Tetragonal CdHfSb from first principles

This crystal was derived from MgHfBi (P4/nmm; itself a constructed crystal) by replacing Mg by Zn, then replacing Bi by Sb, then replacing Zn by Cd.

r2SCAN: meta-GGA DFT, gave the structure
PBEsol: plane-wave DFT, relaxed for itself
PET-OMat-S: machine-learned potential, relaxed for itself

Computing times, on virtual CPUs of a shared Intel Xeon server
Method | k-points | One run
r2SCAN | 9×9×6 | 2.1 min on 2 CPUs
PBEsol | 9×9×6 | 2.2 min on 1 CPU
PET-OMat-S | n/a | 1 s on 1 CPU
One run is the wall time to compute the 6-atom cell from scratch, at fixed geometry with those k-points, plus any analysis of its bands, orbitals and charges, which differs between methods.

The density of states is a broadened average over interpolated bands, and can be 20% or more from the value at the Fermi level itself.

The crystal is tetragonal (P4/nmm). Its primitive cell in POSCAR format:
CdHfSb
1.0
4.4477 0 0
0 4.4477 0
0 0 7.1128
Cd Hf Sb
2 2 2
Direct
0.5 0 0.3076
0 0.5 0.6924
0 0 0
0.5 0.5 0
0.5 0 0.7137
0 0.5 0.2863

Formation energy (eV/atom): r2SCAN gives −0.338, PBEsol gives −0.309, PET-OMat-S gives −0.265
Volume per atom (Å³): r2SCAN gives 23.45, PBEsol gives 22.73, PET-OMat-S gives 24.03
Bulk modulus (GPa): PBEsol gives 84, PET-OMat-S gives 69
Density of states at E_F (states/eV per atom): r2SCAN gives 0.40, PBEsol gives 0.40
Shear modulus (GPa): PBEsol gives 38, PET-OMat-S gives 29
Debye temperature from elasticity (K): PBEsol gives 227, PET-OMat-S gives 202
Highest phonon at Γ (cm⁻¹): r2SCAN gives 173, PBEsol gives 174, PET-OMat-S gives 162

It has no band gap in r2SCAN, and the states at the Fermi level are mainly Hf d.

At 0 K, r2SCAN finds no imaginary vibration at the zone centre.